Relaxed structures: amorphous Co82Zr7B6Fe5

A learned potential made each cell by melting and quenching, and DFT then relaxed it at 0 K.

A cell of the glass, with its volume free (6 B, 82 Co, 5 Fe and 7 Zr atoms), relaxed in r2SCAN:
100
Lattice="10.4516 0 0 0 10.4516 0 0 0 10.4516" pbc="T T T"
Co 8.691 5.721 0.043
Co 6.371 6.046 0.282
Co 3.742 2.642 0.42
Co 9.973 7.785 0.385
Fe 7.674 1.924 0.545
Co 1.451 1.751 0.555
Co 1.724 6.935 0.644
Co 1.678 9.356 0.644
Co 4.136 6.394 0.874
Co 8.035 9.893 0.853
Co 5.641 3.857 1.212
Co 3.87 8.721 1.398
Co 5.843 0.483 1.458
Zr 1.905 4.283 1.636
Co 3.145 0.578 1.818
Co 7.974 3.965 1.786
Co 6.144 8.176 1.827
Co 10.082 5.603 1.908
Co 9.982 2.638 1.985
Co 8.375 7.435 2.119
Zr 10.299 10.275 2.219
B 6.393 2.336 2.353
Co 6.284 5.896 2.519
Co 0.479 7.769 2.637
Co 8.117 1.25 2.685
Co 4.28 2.517 2.703
Co 2.596 6.689 2.805
Co 4.217 5.006 3.024
Co 1.703 1.937 3.061
Co 2.448 9.188 3.153
Co 7.471 9.484 3.274
Co 4.881 9.789 3.307
Co 8.376 5.354 3.623
Co 6.21 3.85 3.717
Co 4.621 7.526 3.7
Co 0.075 3.709 3.974
Co 6.048 1.218 4.094
Co 8.286 3.016 4.188
Co 2.419 4.055 4.174
Co 0.773 5.818 4.183
Co 3.505 0.948 4.277
Co 10.109 1.42 4.284
Co 6.913 7.221 4.29
Co 9.435 7.278 4.453
B 5.384 5.633 4.644
Co 9.983 9.427 4.636
Co 1.507 0.035 4.818
Co 1.644 7.816 4.879
Co 8.152 0.529 5.062
Co 3.355 6.049 5.121
B 8.043 8.769 5.114
Co 3.574 9.083 5.444
Co 6.073 9.293 5.351
Fe 1.567 2.277 5.524
Zr 4.397 3.091 5.531
Co 9.364 5.031 5.708
B 4.782 0.4 5.769
Co 6.852 4.855 5.832
Co 6.97 2.387 6.015
Co 9.662 2.83 6.179
Co 5.34 7.164 6.225
Co 7.987 6.83 6.338
Co 0.208 6.913 6.62
Co 10.104 0.525 6.666
Co 1.138 9.159 6.674
Co 2.995 0.692 6.847
Zr 1.661 4.826 6.764
Co 9.175 8.786 6.794
Co 7.319 10.371 7.06
Co 4.42 5.234 7.198
Co 2.93 7.408 7.164
Co 5.462 1.268 7.523
Co 4.782 9.29 7.555
Co 6.068 3.64 7.774
B 2.719 9.391 7.826
Co 6.921 8.289 7.944
Co 9.071 4.642 8.007
Co 3.707 2.928 8.121
Zr 8.302 1.985 8.322
Zr 0.976 2.247 8.289
Co 6.954 5.819 8.274
Fe 9.152 7.056 8.491
Co 4.989 6.987 8.714
Co 0.908 7.927 8.81
Co 1.165 10.293 8.831
Co 8.916 9.688 8.859
Co 2.809 5.957 9.116
Co 6.629 0.031 9.387
Co 0.43 5.538 9.502
Zr 3.683 0.445 9.596
Co 4.75 4.626 9.557
Fe 3.148 8.232 9.551
Co 5.71 2.252 9.689
Co 2.184 3.863 9.652
Co 7.296 4.021 9.802
Co 5.426 8.721 10.092
Fe 7.605 7.918 10.177
B 10.325 9.634 10.225
Co 9.802 1.084 10.309
Co 9.83 3.577 10.311

A cell of the glass, with its volume free (6 B, 82 Co, 5 Fe and 7 Zr atoms), relaxed in r2SCAN:
100
Lattice="10.4554 0 0 0 10.4554 0 0 0 10.4554" pbc="T T T"
Co 6.288 5.199 0.123
Co 3.269 0.239 0.45
Co 8.743 5.51 0.453
Co 1.213 9.552 0.527
Fe 5.847 2.824 0.689
Co 0.1 3.436 0.669
Co 8.141 3.299 0.819
Co 5.286 9.36 0.851
Co 7.279 7.282 1.011
B 5.137 0.92 1.062
Co 0.502 5.757 1.116
Co 3.256 8.3 1.175
Co 7.336 0.928 1.266
Co 1.511 1.494 1.316
Co 2.888 6.046 1.49
Co 2.369 3.762 1.559
Co 9.298 9.512 1.602
Co 5.143 6.737 2.015
Co 9.465 1.778 2.115
Co 4.788 4.206 2.146
Co 0.824 8.015 2.244
Co 3.815 1.847 2.319
Co 7.151 5.21 2.264
Co 9.192 6.926 2.422
Co 7.1 9.116 2.386
Co 9.524 4.528 2.617
Co 2.8 10.071 2.665
Fe 0.423 0.072 2.998
Co 5.783 0.641 3.006
Co 1.327 5.16 3.228
Co 4.731 8.888 3.157
Co 0.732 2.838 3.251
Co 2.789 7.44 3.434
Co 8.244 0.306 3.528
Zr 7.502 2.958 3.506
B 2.851 3.235 3.481
Co 7.058 7.177 3.631
Co 3.596 5.148 3.807
Fe 9.242 8.712 4.023
Co 2.186 1.387 4.341
Co 5.927 4.953 4.272
Co 4.862 6.999 4.436
Co 4.682 2.765 4.453
Co 8.312 5.487 4.548
Co 1.756 9.206 4.564
Co 4.281 0.363 4.786
Co 6.53 9.163 4.786
Co 9.927 1.321 4.87
Co 10.135 4.016 5.028
Zr 0.45 6.644 5.084
Co 6.81 1.29 5.178
Co 2.217 3.95 5.295
Fe 4.105 8.705 5.728
Co 3.02 6.35 5.79
Co 8.409 10.158 5.925
Co 8.389 7.673 6.026
Co 0.053 9.079 6.131
Co 6.288 6.652 6.159
B 5.785 10.382 6.204
Co 4.435 4.359 6.284
Co 3.376 1.949 6.371
Co 1.029 2.349 6.451
Co 6.78 4.338 6.475
Co 2.067 10.413 6.518
Co 8.942 5.371 6.774
Co 5.608 2.101 6.957
Zr 8.731 2.622 7.044
Co 2.097 8.016 7.104
Co 1.046 4.903 7.199
Co 6.412 8.785 7.295
Co 10.285 0.619 7.378
Co 4.341 10.403 7.49
Co 7.202 0.523 7.708
Co 10.265 7.202 7.707
Co 4.422 7.659 7.778
Co 2.859 3.417 8.047
Co 3.218 5.689 8.022
Co 8.948 9.163 7.996
Co 5.525 5.553 8.189
B 4.043 1.777 8.387
Co 0.739 9.316 8.618
Co 2.13 0.991 8.704
Co 0.585 2.829 8.704
Zr 7.705 6.826 8.652
Co 5.381 3.344 8.843
Co 7.611 4.279 8.899
Fe 10.033 5.14 9.006
B 5.165 9.22 9.016
Co 3.114 9.241 9.141
Co 7.401 1.99 9.438
B 9.184 3.213 9.5
Co 5.343 0.769 9.552
Zr 1.779 7.069 9.69
Co 1.8 4.487 9.841
Zr 9.827 0.878 10.039
Zr 7.41 9.484 9.986
Co 4.915 7.259 10.051
Co 4.062 4.881 10.231
Co 3.517 2.491 10.323
Co 9.724 7.876 10.271

A cell of the glass, with its volume free (6 B, 82 Co, 5 Fe and 7 Zr atoms), relaxed in r2SCAN:
100
Lattice="10.4608 0 0 0 10.4608 0 0 0 10.4608" pbc="T T T"
Co 0.15 0.654 0.083
Co 7.935 3.333 0.27
Co 1.54 4.42 0.487
Co 8.43 9.416 0.594
Co 5.651 4.004 0.844
Co 1.611 9.245 0.789
Zr 5.949 1.099 0.892
Co 2.011 7.024 0.876
Co 10.15 7.558 1.103
Co 3.179 0.471 1.153
Co 9.313 5.249 1.159
Co 3.553 5.326 1.193
Co 8.748 1.173 1.302
Co 5.434 6.637 1.318
Co 10.226 3.01 1.401
Co 7.821 7.273 1.629
Fe 3.493 2.83 1.765
Co 6.264 9.062 1.819
Co 1.23 1.272 2.073
Co 10.301 9.834 2.102
Co 4.055 8.668 2.156
Co 7.119 5.156 2.281
B 1.469 3.378 2.392
Co 0.869 5.55 2.416
Co 7.811 2.963 2.559
Co 7.24 0.677 3.075
Co 5.565 2.703 3.124
Co 4.693 4.844 3.111
Co 4.476 0.61 3.183
Co 0.706 7.855 3.211
Co 8.52 8.908 3.161
Fe 2.872 6.883 3.258
Co 2.25 9.735 3.269
Co 9.624 1.358 3.371
Co 9.137 6.408 3.392
Co 2.506 4.404 3.732
Fe 5.366 7.073 3.655
Zr 10.014 3.88 4.086
B 3.926 8.941 4.123
Fe 6.017 9.488 4.14
Zr 2.05 1.814 4.445
B 8.102 2.108 4.534
Co 0.22 10.047 4.454
Zr 6.807 4.675 4.76
Co 7.273 7.547 4.883
Co 0.917 6.025 4.99
Co 6.188 1.473 5.115
Co 8.231 10.334 5.053
Co 4.353 3.133 5.225
Fe 9.652 8.003 5.151
Co 3.947 0.106 5.42
Co 3.725 5.789 5.37
Co 9.921 1.521 5.676
Co 8.975 5.824 5.821
Co 4.82 8.065 5.759
Zr 2.059 8.322 5.755
Co 2.05 3.936 6.018
Co 8.466 3.317 6.154
Co 1.558 0.239 6.507
Co 6.451 9.712 6.485
Co 6.179 3.223 6.829
Co 5.972 6.027 6.837
Co 9.691 9.737 6.805
Co 10.401 4.272 7.07
Co 7.949 7.645 7.065
Co 7.719 1.107 7.208
Co 5.103 1.173 7.191
Co 1.73 5.941 7.246
Co 2.872 2.023 7.366
Co 4.014 4.616 7.439
Co 10.299 7.351 7.47
Co 3.741 7.048 7.584
Co 3.796 9.661 7.576
B 0.929 9.349 7.793
Co 5.729 8.143 8.021
Zr 0.096 1.582 8.124
Co 8.55 5.436 8.091
B 4.619 2.854 8.158
Co 8.248 3.164 8.404
Co 1.789 3.902 8.496
Co 8.085 9.382 8.534
B 6.944 6.597 8.594
Co 6.269 4.462 8.733
Co 1.867 7.931 8.836
Co 6.019 10.321 8.875
Co 6.255 2.207 9.117
Co 2.087 10.454 9.099
Co 2.772 5.831 9.414
Co 10.301 9.134 9.441
Co 4.014 1.235 9.489
Co 0.346 6.036 9.501
Co 5.01 6.176 9.464
Co 8.268 0.999 9.578
Co 10.09 3.788 9.635
Co 8.825 7.267 9.621
Co 3.903 3.693 9.834
Co 6.657 8.075 10.136
Zr 4.077 8.719 10.078
Co 1.889 2.212 10.243
Co 7.264 5.668 10.419

A cell of the glass, with its volume free (6 B, 82 Co, 5 Fe and 7 Zr atoms), relaxed in r2SCAN:
100
Lattice="10.4669 0 0 0 10.4669 0 0 0 10.4669" pbc="T T T"
Co 6.705 9.107 0.112
Co 10.051 8.172 0.405
Co 6.851 1.252 0.465
Zr 4.51 2.456 0.554
Co 0.718 10.324 0.677
Co 8.802 10.284 0.654
B 8.359 3.916 0.754
Fe 2.568 4.386 0.784
Co 3.037 0.236 1.121
Co 0.796 6.036 1.074
Co 4.433 8.428 1.14
Fe 0.063 3.758 1.264
Co 8.804 5.776 1.324
Co 6.255 6.685 1.386
Co 3.742 6.196 1.611
Co 6.531 4.306 1.742
Co 8.065 8.098 1.732
Co 5.368 0.008 1.821
Zr 1.873 8.229 1.909
B 8.176 1.423 1.98
Co 10.213 1.448 2.038
Co 2.091 2.52 2.084
Co 8.523 3.343 2.669
Co 7.412 10.113 2.731
Co 6.327 2.076 2.807
Co 9.964 7.335 2.836
Co 9.942 9.681 2.802
Co 4.283 3.745 2.914
Co 1.704 0.413 3.094
Co 3.907 1.419 3.088
Co 2.196 4.906 3.128
Co 10.23 5.1 3.257
Co 5.397 5.731 3.35
Co 5.879 8.243 3.288
Fe 3.82 9.539 3.263
Co 7.777 5.902 3.425
Co 0.372 2.877 3.684
Co 3.598 7.05 3.783
Co 8.178 8.19 4.119
Co 5.593 0.254 4.347
Co 1.176 6.777 4.266
Co 6.637 3.936 4.386
Zr 8.405 1.289 4.532
Co 2.471 2.66 4.505
Co 2.007 8.941 4.52
Co 0.576 0.5 5.021
Co 4.932 2.434 4.961
Co 9.148 3.925 4.969
Co 3.871 4.702 5.125
Co 10.264 8.79 5.05
Co 9.31 6.321 5.207
Co 1.217 4.659 5.375
Co 4.338 8.673 5.363
Co 6.777 9.251 5.526
Co 3.315 0.596 5.555
Zr 5.952 6.646 5.786
Co 0.286 2.523 6.037
Co 2.894 6.657 5.971
Co 7.728 4.87 6.407
Co 6.68 1.134 6.532
Co 8.657 8.294 6.533
Co 0.543 6.943 6.587
Co 2.969 3.031 6.721
Co 2.312 8.959 6.741
Fe 5.77 3.619 6.834
Co 9.319 0.176 6.922
B 4.605 1.754 6.87
Co 10.128 4.718 7.231
Fe 1.422 0.609 7.287
B 7.487 9.817 7.293
Zr 4.972 9.877 7.521
Co 1.942 5.168 7.585
Zr 8.487 2.67 7.728
Co 4.057 7.552 7.729
Co 4.297 5.265 7.767
Co 8.719 6.485 7.825
Co 0.257 8.857 7.889
B 2.001 7.259 7.978
Co 6.716 7.969 8.036
Co 0.93 2.726 8.215
Co 6.581 5.436 8.455
Co 3.241 1.405 8.57
Co 5.696 1.863 8.617
Co 7.647 0.468 8.926
B 5.205 3.792 8.89
Co 8.713 8.861 9.012
Co 10.25 0.554 9.098
Co 3.11 3.735 9.086
Co 0.298 6.738 9.151
Zr 2.471 9.242 9.439
Co 8.988 4.778 9.51
Co 0.831 4.501 9.6
Co 5.145 7.331 9.708
Co 2.799 6.418 9.77
Co 6.938 3.522 9.909
Co 7.746 6.913 9.984
Co 4.901 10.429 9.989
Co 1.534 1.994 10.335
Co 9.088 2.185 10.448
Co 4.952 5.088 10.378
